Relaxed structures from a DFT study of interstitial H near the interface of HfO2/SiO2 on Si(110)

They can include metastable forms and reference structures, such as a clean host or a free molecule. Learned potentials proposed many of the starting structures, and made any amorphous part.

A periodic cell (H5Hf34O130Si122, net moment 1 μB), relaxed in HSE06:
291
Lattice="10.8885 0 0 0 11.549 0 -0.6497 0.8591 35.8661" pbc="T T T"
Si 2.402 5.854 0.173
Si 2.55 9.86 0.24
Si 8.024 5.998 0.286
Si 1.178 7.908 0.317
Si 6.715 7.972 0.264
Si 7.907 10.038 0.334
Si 6.768 3.961 0.354
Si 6.504 0.381 0.517
Si 8.112 2.047 0.516
Si 2.595 2.137 0.467
Si 1.115 3.94 0.54
Si 1.242 0.225 0.556
Si 3.93 5.962 2.078
Si 5.309 7.906 2.182
Si 3.892 9.798 2.215
Si 5.356 4.067 2.271
Si 9.343 5.979 2.273
Si 10.725 7.917 2.279
Si 9.331 9.853 2.263
Si 5.185 0.204 2.393
Si 10.772 0.168 2.444
Si 9.444 2.097 2.416
Si 3.937 2.178 2.374
Si 10.699 4.055 2.443
Si 2.594 5.986 4.105
Si 6.644 0.183 4.232
Si 6.665 4.071 4.22
Si 8.011 5.995 4.204
Si 1.193 7.891 4.2
Si 6.621 7.891 4.156
Si 2.572 9.793 4.188
Si 7.996 9.806 4.202
Si 1.251 0.183 4.297
Si 7.987 2.117 4.25
Si 2.544 2.157 4.26
Si 1.211 4.088 4.301
Si 5.282 0.198 6.135
Si 10.723 0.192 6.149
Si 3.937 2.135 6.145
Si 5.288 4.062 6.123
Si 3.917 5.978 6.083
Si 9.363 5.987 6.129
Si 5.282 7.89 6.088
Si 10.743 7.893 6.138
Si 3.939 9.812 6.115
Si 9.362 9.809 6.132
Si 9.37 2.128 6.167
Si 10.724 4.067 6.21
Si 1.23 0.193 8.015
Si 6.639 4.051 8.047
Si 7.99 5.983 8.03
Si 1.232 7.902 8.047
Si 6.612 7.889 8.018
Si 7.977 9.808 8.049
Si 6.634 0.203 8.051
Si 2.575 2.13 8.06
Si 8.001 2.13 8.092
Si 1.212 4.049 8.127
Si 2.581 5.963 8.052
Si 2.586 9.821 8.05
Si 9.417 5.996 9.889
Si 5.247 7.885 9.937
Si 10.7 11.729 9.851
Si 3.894 2.137 10.008
Si 9.407 2.122 9.997
Si 5.308 4.027 9.988
Si 3.916 5.931 10.016
Si -0.136 7.918 9.951
Si 3.911 9.826 10.014
Si 9.355 9.816 9.956
Si 5.268 11.752 9.96
Si -0.16 4.071 10.054
Si 1.123 11.734 11.735
Si 2.369 2.17 11.834
Si 6.857 4.02 11.783
Si 8.088 5.996 11.776
Si 6.704 7.876 11.761
Si 6.669 11.767 11.832
Si 1.244 7.867 11.858
Si 2.518 9.844 11.948
Si 8.032 9.822 11.914
Si 8.107 2.054 11.959
Si 2.545 5.939 11.969
Si 1.029 4.07 12.109
Si 5.375 4.1 13.507
Si 5.153 0.432 13.582
Si 3.84 2.343 13.578
Si 5.383 8.006 13.657
Si 4.096 9.92 13.718
Si -0.136 11.71 13.68
Si 4.073 6.004 13.778
Si 9.279 5.992 13.778
Si -0.081 7.779 13.761
Si 9.486 9.685 13.813
Si 9.218 1.895 14.089
Si 10.438 3.988 14.125
O 1.225 11.859 14.651
H 5.873 0.678 14.832
H 8.29 6.205 14.871
O 6.348 8.338 14.943
O 3.298 2.784 15.104
O 5.637 3.959 15.174
O 0.824 7.793 15.166
O 8.744 9.334 15.25
O 3.514 5.476 15.268
O 3.848 9.704 15.343
O 8.245 1.476 15.38
O 0.237 4.224 15.634
Si 4.114 4.034 15.821
Si 7.271 9.232 15.912
O 6.851 10.792 16.094
Si 1.248 11.527 16.218
O 0.425 10.143 16.353
Si 0.915 8.614 16.543
Si 7.622 0.586 16.608
Si 3.436 9.9 16.87
O 2.69 11.339 16.906
O 0.505 1.137 16.998
Si -0.141 4.493 17.17
O 2.41 8.669 17.159
O 9.391 5.373 17.334
O 7.189 8.495 17.331
O 4.053 3.92 17.409
O 6.543 1.419 17.509
O 8.793 11.652 17.62
O -0.055 8.025 17.662
O 10.417 3.157 18.009
O 1.044 5.25 17.972
O 4.515 9.911 18.074
Si 0.481 1.925 18.38
O 7.051 5.889 18.625
Si 8.639 5.753 18.689
O 1.936 2.312 18.987
Si 6.524 1.806 19.09
O 8.983 7.328 19.139
Hf 6.858 7.94 19.16
Si 10.481 8.001 19.215
O 7.31 3.172 19.325
Hf 3.656 3.716 19.324
Hf 9.127 11.134 19.474
O -0.102 1.013 19.622
Si 1.242 5.538 19.575
Si 4.23 9.486 19.633
O 5.017 2.059 19.731
O 4.779 7.912 19.651
O 2.827 5.565 19.803
O 7.273 0.618 19.95
O 10.38 9.439 19.948
O 7.725 9.626 19.862
O 0.586 6.98 19.964
O 8.993 4.989 20.071
O 2.742 9.805 20.117
O 0.569 4.37 20.456
O 5.018 4.788 20.484
Hf 6.994 4.556 20.706
O 5.245 10.135 20.704
O 6.702 6.726 20.995
Hf 1.616 1.461 21.05
O 3.004 2.947 21.108
Hf 4.493 6.648 21.403
O 9.04 11.29 21.512
Hf 6.92 10.767 21.58
O 3.177 12.032 21.78
Hf 10.095 4.663 21.907
Hf 4.594 2.103 21.959
O 6.391 3.066 22.045
O 3.095 7.97 22.009
O 0.726 11.201 21.969
O 9.547 7.455 22.086
Hf 2.49 9.999 22.126
Hf 9.996 9.438 22.216
O 8.076 5.033 22.501
O 7.794 9.215 22.578
O 5.661 12.007 22.609
O 9.448 2.886 22.687
O 1.015 2.159 22.801
O 3.401 5.582 22.774
Hf 7.737 7.127 22.794
O 0.952 8.784 22.926
O 0.52 5.554 22.968
O 5.609 7.397 23.086
Hf 10.14 0.882 23.22
Hf 1.784 6.979 23.433
O 3.759 2.894 23.7
Hf 7.576 2.904 23.736
O 3.786 10.018 23.745
O 8.233 0.978 23.863
O 9.798 10.497 23.876
O 5.977 4.682 24.438
Hf 4.013 4.841 24.512
Hf 4.88 8.489 24.606
O 6.28 10.122 24.616
Hf 4.967 11.675 24.558
Hf 1.912 2.298 24.716
O 8.332 6.713 24.735
O 6.054 1.866 24.789
O 3.334 7.109 24.816
O 0.199 1.156 24.99
O 3.13 0.779 25.238
O 2.092 4.278 25.25
O 0.692 6.801 25.343
Hf 8.276 10.532 25.392
O 7.948 3.516 25.634
Hf 7.146 5.442 25.999
O 5.863 7.084 25.985
O 9.68 9.189 25.971
Hf 9.799 7.317 26.1
O 8.904 12.015 26.451
O 3.896 5.411 26.638
O 4.503 9.226 26.578
O 5.243 11.803 26.619
Hf 6.442 2.343 26.731
Hf 1.758 5.677 26.787
O 1.604 2.053 26.867
Hf -0.093 12.073 27.032
O 7.36 9.864 27.066
O 4.411 2.562 27.197
O 8.585 6.13 27.311
Hf 3.25 0.802 27.393
O 6.233 4.271 27.397
Hf 4.457 7.336 27.445
O 1.735 10.835 27.358
O 0.148 4.679 27.558
O 2.444 7.541 27.591
Hf 5.708 10.208 27.898
O -0.128 7.42 27.965
Hf 1.118 9.04 28.257
Hf 4.401 4.188 28.413
O 6.841 1.613 28.49
O -0.421 1.764 28.461
O 2.462 4.557 28.457
O -0.492 10.459 28.471
Hf 1.04 3.051 28.683
O 5.339 8.505 28.92
Hf 9.772 5.677 28.966
O 4.904 6.066 29.016
O 4.285 11.437 28.997
O 2.632 1.834 29.249
O 8.258 4.626 29.718
O 8.06 11.292 29.675
Si 9.53 10.652 29.837
Si 7.319 1.155 29.951
O 0.195 4.341 30.121
O 1.744 8.958 30.061
O 4.678 3.297 30.312
O 9.255 9.187 30.359
Hf 4.103 1.141 30.572
O 8.336 2.197 30.618
O 9.733 6.748 30.629
Hf 5.363 7.229 30.621
O 6.028 0.913 30.881
O -0.449 11.502 30.859
O 7.228 7.576 31.007
Si 8.174 3.746 31.059
Si 8.789 7.91 31.2
O 3.989 8.392 31.365
Si 2.398 8.488 31.481
O 0.431 2.323 31.64
Si 0.054 3.903 31.693
Si 5.195 4.051 31.706
O 4.845 5.599 31.691
O 6.791 3.903 31.867
O 1.792 7.049 31.905
Si -0.212 0.904 32.124
O 9.392 4.087 32.096
O 3.299 11.784 32.114
O 1.104 4.667 32.649
O 2 9.521 32.644
O 4.433 3.12 32.817
O 8.984 8.314 32.754
H 6.206 10.176 32.817
O 9.292 1.109 32.928
Si 2.288 11.031 33.126
O 0.871 11.792 33.103
Si 1.29 6.2 33.172
O -0.176 6.62 33.669
Si 9.581 7.673 34.085
Si 4.365 3.07 34.444
Si 8.974 1.153 34.503
O 2.274 6.412 34.464
O 2.751 10.933 34.689
O 8.156 2.492 34.924
O 2.825 3.076 34.931
O 8.426 6.884 34.89
H 5.159 8.795 34.945
O 8.191 11.335 34.903
O 5.046 1.702 34.997
O 5.126 4.416 34.952
O -0.628 8.827 34.994
O -0.497 1.258 35.228
H -0.48 4.623 35.27

A periodic cell (H5Hf34O130Si122, charge -1), relaxed in HSE06:
291
Lattice="10.8885 0 0 0 11.549 0 -0.6497 0.8591 35.8661" pbc="T T T"
Si 2.388 5.844 0.158
Si 2.541 9.838 0.227
Si 8.015 5.992 0.321
Si 1.158 7.896 0.328
Si 6.712 7.971 0.28
Si 7.894 10.041 0.348
Si 6.759 3.959 0.386
Si 1.238 0.213 0.549
Si 6.49 0.387 0.528
Si 8.106 2.045 0.526
Si 2.583 2.133 0.481
Si 1.101 3.935 0.55
Si 3.914 5.959 2.081
Si 5.297 7.904 2.195
Si 3.877 9.796 2.218
Si 5.342 4.065 2.296
Si 9.334 5.978 2.305
Si 10.717 7.914 2.3
Si 9.325 9.854 2.278
Si 5.173 0.202 2.406
Si 9.443 2.091 2.425
Si 3.923 2.175 2.393
Si 10.777 0.162 2.452
Si 10.694 4.054 2.46
Si 2.588 5.987 4.118
Si 6.635 0.184 4.246
Si 6.656 4.07 4.241
Si 8 5.996 4.23
Si 1.186 7.893 4.221
Si 6.61 7.893 4.173
Si 2.568 9.793 4.202
Si 7.99 9.808 4.219
Si 1.244 0.182 4.315
Si 7.984 2.116 4.261
Si 2.537 2.156 4.283
Si 1.204 4.089 4.319
Si 5.282 4.065 6.146
Si 3.911 5.982 6.1
Si 5.278 7.894 6.112
Si 3.933 9.816 6.133
Si 5.278 0.202 6.153
Si 10.716 0.195 6.169
Si 3.931 2.138 6.167
Si 9.362 2.132 6.184
Si 10.718 4.072 6.23
Si 9.355 5.992 6.153
Si 10.737 7.897 6.162
Si 9.353 9.812 6.154
Si 1.223 0.199 8.037
Si 6.606 7.896 8.047
Si 6.629 0.21 8.071
Si 2.57 2.137 8.084
Si 7.998 2.137 8.113
Si 1.207 4.057 8.149
Si 6.633 4.058 8.071
Si 2.577 5.97 8.073
Si 7.985 5.991 8.056
Si 1.227 7.909 8.072
Si 2.582 9.829 8.071
Si 7.973 9.815 8.077
Si 9.416 6.008 9.912
Si 10.699 11.737 9.878
Si 3.886 2.146 10.034
Si 9.405 2.131 10.02
Si 5.302 4.037 10.012
Si 3.909 5.943 10.041
Si -0.137 7.93 9.981
Si 5.242 7.897 9.971
Si 3.903 9.835 10.039
Si 9.351 9.826 9.988
Si 5.262 11.762 9.981
Si -0.16 4.082 10.081
Si 6.862 4.03 11.797
Si 8.083 6.014 11.794
Si 6.699 7.893 11.8
Si 1.117 11.742 11.768
Si 6.667 11.778 11.849
Si 2.365 2.18 11.867
Si 1.233 7.884 11.898
Si 8.109 2.061 11.983
Si 2.541 5.958 11.998
Si 8.031 9.835 11.95
Si 2.518 9.855 11.979
Si 1.026 4.084 12.141
Si 5.376 4.123 13.513
Si 5.159 0.448 13.604
Si 3.848 2.361 13.602
Si 5.399 8.031 13.716
Si -0.137 11.712 13.718
Si 4.081 6.03 13.8
Si 9.266 6.012 13.797
Si -0.093 7.801 13.809
Si 4.102 9.939 13.75
Si 9.465 9.7 13.873
Si 9.22 1.904 14.119
Si 10.415 4.006 14.148
O 1.234 11.84 14.673
H 5.903 0.67 14.843
H 8.267 6.217 14.882
O 6.347 8.375 15.007
O 3.313 2.806 15.126
O 5.65 3.982 15.173
O 0.808 7.822 15.209
O 3.521 5.491 15.28
O 8.729 9.351 15.307
O 8.251 1.493 15.405
O 3.861 9.733 15.371
O 0.176 4.258 15.66
Si 4.135 4.056 15.843
Si 7.262 9.26 16.008
O 6.86 10.834 16.159
Si 1.264 11.545 16.253
O 0.432 10.168 16.413
Si 0.924 8.636 16.596
Si 7.653 0.619 16.668
Si 3.455 9.916 16.906
O 2.707 11.354 16.933
O 0.552 1.195 16.993
Si -0.233 4.511 17.198
O 2.431 8.682 17.173
O 4.1 3.955 17.422
O 9.288 5.375 17.352
O 7.174 8.537 17.423
O 6.606 1.49 17.563
O 8.847 11.68 17.64
O -0.014 8.039 17.729
O 10.369 3.152 18.011
O 0.925 5.284 18.001
O 4.53 9.925 18.105
Si 0.514 1.982 18.382
Si 8.614 5.812 18.738
O 7.028 5.976 18.737
O 1.959 2.413 18.972
Si 6.582 1.905 19.144
O 8.998 7.383 19.162
Hf 6.889 8.031 19.318
Si 10.508 8.013 19.284
O 7.31 3.297 19.371
Hf 3.702 3.802 19.352
Hf 9.201 11.171 19.506
O -0.03 1.048 19.621
Si 1.177 5.493 19.61
O 4.79 7.941 19.724
Si 4.28 9.523 19.681
O 5.063 2.118 19.773
O 2.761 5.536 19.754
O 7.819 9.72 19.904
O 7.372 0.731 19.988
O 0.56 6.949 20.038
O 10.447 9.456 20.009
O 9.009 5.061 20.113
O 2.797 9.841 20.169
O 0.517 4.318 20.497
O 5.019 4.917 20.546
O 5.366 10.173 20.677
Hf 7.003 4.695 20.777
Hf 1.619 1.559 21.068
O 3.018 3.026 21.113
O 6.762 6.877 21.119
Hf 4.62 6.76 21.543
O 9.132 11.35 21.532
Hf 6.987 10.916 21.626
O 3.165 0.557 21.79
Hf 4.606 2.186 21.971
Hf 10.066 4.713 21.975
O 0.741 11.275 22.011
O 6.392 3.146 22.089
O 3.211 8.062 22.149
O 9.531 7.501 22.166
Hf 2.467 10.072 22.155
Hf 9.999 9.476 22.282
O 8.065 5.12 22.523
O 7.831 9.392 22.619
O 5.606 12.073 22.593
O 0.994 2.238 22.808
O 9.419 2.947 22.804
O 3.466 5.642 22.833
O 0.58 5.592 22.929
O 0.968 8.793 22.911
Hf 10.142 0.933 23.234
Hf 7.875 7.208 23.164
O 5.717 7.399 23.238
Hf 1.802 7.004 23.478
O 8.141 0.905 23.718
O 3.76 2.924 23.731
Hf 7.541 2.921 23.807
O 3.689 10.082 23.798
O 9.936 10.561 23.965
O 6.005 4.58 24.528
O 6.154 10.184 24.53
Hf 4.861 11.744 24.524
Hf 4.044 4.861 24.569
Hf 4.805 8.545 24.605
Hf 1.878 2.369 24.739
O 6.039 1.842 24.83
O 8.576 6.059 24.813
O 8.64 8.462 24.835
O 3.328 7.13 24.896
O 0.151 1.281 25.003
Hf 8.15 10.438 25.098
O 3.054 0.818 25.231
O 2.095 4.335 25.266
O 0.645 6.776 25.339
O 7.923 3.341 25.76
O 5.926 6.99 25.991
Hf 7.185 5.326 26.116
Hf 9.748 7.312 26.073
O 8.94 11.797 26.301
H -0.202 9.098 26.378
O 4.566 9.203 26.556
O 5.154 11.752 26.577
O 3.907 5.382 26.671
Hf 6.405 2.225 26.785
Hf 1.714 5.701 26.837
O 1.604 2.074 26.867
O 7.403 9.816 26.917
Hf -0.15 12.025 26.978
O 4.394 2.508 27.27
O 1.703 10.839 27.314
Hf 3.193 0.756 27.394
O 8.547 6.215 27.403
Hf 4.505 7.326 27.413
O 6.265 4.125 27.531
O 0.107 4.628 27.554
O 2.477 7.539 27.566
Hf 5.816 10.24 27.853
O -0.08 7.269 27.974
Hf 1.056 8.997 28.117
O 6.812 1.159 28.416
O -0.488 1.74 28.394
Hf 4.372 4.177 28.422
O 2.423 4.536 28.471
O 10.369 10.445 28.488
Hf 0.993 3.008 28.645
O 5.418 8.518 28.872
Hf 9.77 5.65 28.977
O 4.918 6.063 29.002
O 4.245 11.383 28.98
O 2.565 1.776 29.262
O 8.241 4.573 29.699
Si 9.59 10.586 29.897
O 8.066 11.121 29.858
Si 7.287 0.988 29.954
O 1.674 8.912 29.985
O 0.179 4.279 30.129
O 4.639 3.257 30.319
O 9.446 9.105 30.432
Hf 4.054 1.08 30.534
O 8.273 2.124 30.504
Hf 5.377 7.248 30.573
O 9.694 6.649 30.7
O 5.984 0.854 30.882
O -0.402 11.498 30.879
Si 8.147 3.661 31.009
O 7.235 7.646 30.978
Si 8.806 7.871 31.224
O 3.942 8.359 31.281
Si 2.344 8.465 31.387
O 0.461 2.292 31.711
Si 0.032 3.86 31.696
Si 5.192 4.027 31.687
O 4.909 5.59 31.656
O 6.779 3.805 31.848
O 1.761 7.027 31.884
O 9.356 3.971 32.071
O 3.268 11.766 32.12
Si -0.197 0.877 32.159
O 1.979 9.489 32.584
O 1.048 4.659 32.667
O 4.415 3.16 32.842
O 8.928 8.274 32.794
O 9.284 1.087 32.934
Si 2.272 10.978 33.111
Si 1.267 6.196 33.157
O 0.851 11.741 33.166
O -0.179 6.629 33.706
Si 9.559 7.659 34.113
Si 8.955 1.151 34.503
Si 4.354 3.09 34.456
O 2.26 6.402 34.456
O 2.748 10.853 34.678
O 8.134 2.489 34.928
O 8.43 6.851 34.941
O 8.171 11.335 34.915
O 5.031 1.718 35.016
O 2.816 3.089 34.954
O 5.111 4.429 34.992
H 5.162 8.792 34.956
O 10.222 8.825 35.026
O -0.527 1.267 35.253
H -0.505 4.606 35.291
